Relaxed point defects in Ca2ZnAs2 (Cmc21)

Each is one defect in a periodic cell, named by the atoms that it adds and removes. Nearby atoms may have rearranged, and its site needn't be the most stable one. Unless it was free, the lattice is the bulk crystal's, which may come from another functional.

One interstitial H atom (As20Ca20HZn10, charge +1), loosely relaxed in r2SCAN+rVV10:
51
Lattice="2.0897 -7.9171 7.068 -2.0897 -7.9171 -7.068 8.3586 0 -7.068" pbc="T T T"
Zn 6.265 -6.406 -11.38
As 6.28 -8.943 -10.378
Ca 4.161 -7.396 -8.939
Zn 2.098 -9.414 -7.818
Zn 6.181 -9.336 -7.826
As 4.169 -10.631 -7.174
As 6.262 -2.707 -7.135
As 8.355 -14.801 -6.882
As 2.106 -6.897 -6.873
As 6.261 -6.888 -6.875
Ca 6.207 -12.663 -6.647
Ca 8.346 -4.706 -6.557
Ca 4.169 -4.684 -6.535
H 8.335 -10.982 -5.896
Ca 4.168 -8.391 -5.375
Ca 8.353 -8.371 -5.382
Ca -0.004 -8.324 -5.384
Ca 6.274 -0.466 -5.36
Zn 4.173 -14.347 -4.303
Zn 2.094 -6.411 -4.293
Zn 6.255 -6.433 -4.289
As 6.279 -13.11 -3.719
As 0.002 -5.186 -3.712
As 2.099 -13.153 -3.648
As 4.188 -5.215 -3.633
As 8.364 -5.248 -3.647
Ca 0.004 -11.162 -3.351
As 6.279 -8.965 -3.353
As 2.075 -8.947 -3.322
As 4.181 -1.035 -3.325
Ca 4.183 -11.149 -3.068
Ca 2.1 -3.241 -2.991
Ca 6.28 -3.222 -3.045
Ca 8.359 -11.173 -2.935
Ca 2.09 -15.394 -1.851
Ca 4.205 -7.452 -1.857
Ca 8.367 -7.485 -1.85
Ca 0.001 -7.395 -1.866
Zn 6.279 -9.421 -0.756
Zn 2.161 -9.35 -0.768
Zn 0.004 -1.514 -0.73
As -0.019 -10.578 -0.344
As 4.176 -10.631 -0.141
As 2.089 -2.705 -0.047
As 2.095 -6.908 0.201
As 6.272 -6.921 0.192
Ca 2.14 -12.653 0.415
Ca 4.185 -4.725 0.475
Ca 4.186 -8.418 1.69
Zn 2.098 -6.47 2.8
As 2.086 -8.986 3.732

One interstitial H atom (As40Ca40HZn20, charge -1), loosely relaxed in r2SCAN+rVV10:
101
Lattice="0 0 -14.1359 10.4483 7.9171 -7.068 10.4483 -7.9171 -7.068" pbc="T T T"
Ca 18.813 -0.468 -26.594
As 16.716 -0.96 -24.51
Ca 14.64 0.643 -23.046
Ca 18.789 0.65 -23.046
Zn 12.571 -1.449 -21.957
Zn 16.712 -1.446 -21.955
As 12.593 5.162 -21.383
As 14.646 -2.698 -21.313
As 10.482 -6.945 -21.055
As 12.577 1.088 -20.996
As 16.713 1.103 -20.924
Ca 12.572 -4.721 -20.771
Ca 10.483 3.243 -20.703
Ca 14.899 3.507 -20.382
Ca 10.484 -0.43 -19.568
Ca 14.626 -0.443 -19.52
Ca 18.801 -0.443 -19.521
Zn 10.466 -6.435 -18.506
Zn 8.388 1.529 -18.459
Zn 12.545 1.501 -18.394
Zn 16.715 1.467 -18.28
As 8.368 -5.209 -17.995
As 12.559 -5.243 -17.872
Ca 6.269 -3.173 -17.774
As 6.265 2.721 -17.841
As 10.45 2.745 -17.783
As 8.391 -0.958 -17.602
As 14.591 2.656 -17.57
As 12.514 -1.059 -17.502
As 16.713 -1.073 -17.489
As 10.423 6.922 -17.468
Ca 10.423 -3.251 -17.28
Ca 14.61 -3.265 -17.227
Ca 8.337 4.727 -17.173
Ca 12.512 4.715 -17.149
Ca 6.267 0.413 -16.054
Ca 14.602 0.32 -15.971
Ca 18.826 0.314 -15.971
Ca 10.433 0.461 -16.029
Zn 8.368 -1.507 -15.062
Zn 4.163 -1.498 -15.049
As 6.265 -2.742 -14.94
Zn 12.479 -1.534 -14.916
Zn 16.712 -1.535 -14.894
Zn 10.404 6.472 -14.886
As 10.389 -2.752 -14.317
As 14.6 -2.717 -14.28
As 12.505 5.221 -14.254
As 8.332 5.219 -14.245
As 8.319 0.949 -13.968
As 4.214 0.951 -13.968
As 12.503 0.973 -13.984
As 16.715 0.962 -13.994
As 10.405 -6.834 -13.924
Ca 14.587 3.159 -13.857
Ca 6.266 3.156 -13.668
Ca 10.41 3.195 -13.71
Ca 12.494 -4.68 -13.646
Ca 8.091 -4.421 -13.329
Ca 6.268 -0.967 -12.585
Ca 2.102 -0.508 -12.486
Ca 10.432 -0.504 -12.486
Ca 14.619 -0.464 -12.456
H 6.262 -3.321 -12.166
Zn 4.248 1.406 -11.424
Zn 8.291 1.409 -11.424
Zn 12.52 1.483 -11.437
Zn 16.715 1.483 -11.448
Zn 10.435 -6.418 -11.317
As 14.616 2.708 -10.92
As 10.427 2.677 -10.808
As 12.529 -5.168 -10.722
As 6.268 2.707 -10.743
As 8.389 -5.259 -10.5
As 4.172 -1.055 -10.41
As 8.361 -1.055 -10.406
As 12.559 -0.994 -10.399
As 10.468 6.858 -10.435
Ca 8.372 4.652 -10.164
Ca 12.561 4.668 -10.207
Ca 10.47 -3.198 -10.079
Ca 14.642 -3.189 -10.107
Ca 6.263 -3.281 -9.977
Ca 2.067 0.491 -8.951
Ca 6.268 0.453 -8.984
Ca 10.465 0.494 -8.952
Zn 10.508 6.385 -7.855
Zn 4.167 -1.478 -7.804
Zn 8.366 -1.482 -7.793
As 10.476 -2.698 -7.18
As 8.382 5.201 -7.219
As 6.265 -2.679 -7.045
As 4.154 1.068 -6.942
As 8.38 1.067 -6.94
Ca 8.395 -4.763 -6.8
Ca 6.268 3.24 -6.637
Ca 2.051 -0.433 -5.432
Ca 6.265 -0.293 -5.439
Zn 4.14 1.531 -4.33
As 4.143 -0.956 -3.462
Ca 2.102 0.466 -1.897

One interstitial H atom (As40Ca40HZn20, atomic moments summing to 0.5 μB), relaxed in r2SCAN+rVV10:
101
Lattice="0 0 -14.1359 10.4483 7.9171 -7.068 10.4483 -7.9171 -7.068" pbc="T T T"
Ca 18.8 -0.456 -26.584
As 16.695 -1.039 -24.551
Ca 14.625 0.486 -23.074
Ca 18.79 0.398 -23.049
Zn 12.576 -1.459 -22.032
Zn 16.683 -1.506 -21.972
As 14.595 -2.729 -21.346
As 12.521 5.213 -21.317
As 10.441 -6.849 -20.97
As 12.513 0.99 -21.013
As 16.695 1.001 -21.028
Ca 10.442 3.197 -20.715
Ca 14.607 3.215 -20.731
Ca 12.426 -4.587 -20.561
Ca 10.445 -0.713 -19.574
H 10.468 -3.161 -19.52
Ca 14.617 -0.484 -19.528
Ca 18.795 -0.477 -19.524
Zn 16.703 1.486 -18.461
Zn 10.445 -6.436 -18.364
Zn 8.388 1.445 -18.444
Zn 12.5 1.449 -18.445
As 6.275 2.686 -17.823
As 10.443 2.705 -17.795
As 14.611 2.689 -17.822
As 8.34 -5.231 -17.692
As 12.549 -5.235 -17.678
As 8.351 -1.04 -17.464
As 12.537 -1.036 -17.459
As 16.722 -1.01 -17.465
As 10.441 6.871 -17.483
Ca 6.254 -3.217 -17.162
Ca 14.633 -3.215 -17.158
Ca 8.343 4.672 -17.208
Ca 12.54 4.672 -17.208
Ca 10.444 -3.252 -17.135
Ca 6.253 0.477 -15.991
Ca 10.442 0.461 -16.013
Ca 14.632 0.477 -15.992
Ca 18.806 0.541 -15.982
Zn 4.153 -1.468 -14.885
Zn 8.351 -1.49 -14.87
Zn 12.531 -1.492 -14.867
Zn 16.729 -1.467 -14.882
Zn 10.441 6.408 -14.903
As 6.247 -2.7 -14.252
As 8.338 5.206 -14.277
As 12.543 5.207 -14.276
As 14.637 -2.699 -14.246
As 10.44 -2.693 -14.148
As 10.44 -6.925 -13.968
As 8.341 1.046 -13.962
As 12.542 1.046 -13.963
As 4.151 1.064 -13.931
As 16.733 1.064 -13.93
Ca 8.328 -4.732 -13.751
Ca 12.554 -4.734 -13.761
Ca 10.441 3.246 -13.669
Ca 6.248 3.233 -13.649
Ca 14.634 3.234 -13.647
Ca 6.245 -0.452 -12.47
Ca 10.441 -0.35 -12.475
Ca 14.638 -0.448 -12.469
Ca 2.083 -0.458 -12.45
Zn 10.441 -6.448 -11.402
Zn 8.331 1.518 -11.37
Zn 12.548 1.522 -11.372
Zn 4.169 1.495 -11.348
Zn 16.715 1.496 -11.339
As 8.348 -5.215 -10.818
As 12.538 -5.218 -10.83
As 6.257 2.732 -10.726
As 10.44 2.717 -10.745
As 14.625 2.732 -10.725
Ca 10.444 -3.211 -10.574
As 12.543 -0.996 -10.451
As 4.187 -1.041 -10.415
As 8.341 -0.995 -10.45
As 10.443 6.918 -10.388
Ca 14.61 -3.248 -10.152
Ca 6.273 -3.244 -10.148
Ca 8.358 4.708 -10.107
Ca 12.524 4.708 -10.106
Ca 2.093 0.39 -8.91
Ca 6.257 0.485 -8.94
Ca 10.442 0.455 -8.947
Zn 8.307 -1.455 -7.892
Zn 4.2 -1.503 -7.83
Zn 10.444 6.45 -7.817
As 10.44 -2.693 -7.641
As 6.288 -2.728 -7.207
As 8.363 5.216 -7.181
As 4.191 0.998 -6.891
As 8.372 0.99 -6.877
Ca 6.279 3.216 -6.594
Ca 8.448 -4.598 -6.443
Ca 2.086 -0.475 -5.389
Ca 6.269 -0.485 -5.391
Zn 4.184 1.478 -4.326
As 4.162 -1.012 -3.329
Ca 2.077 0.55 -1.846
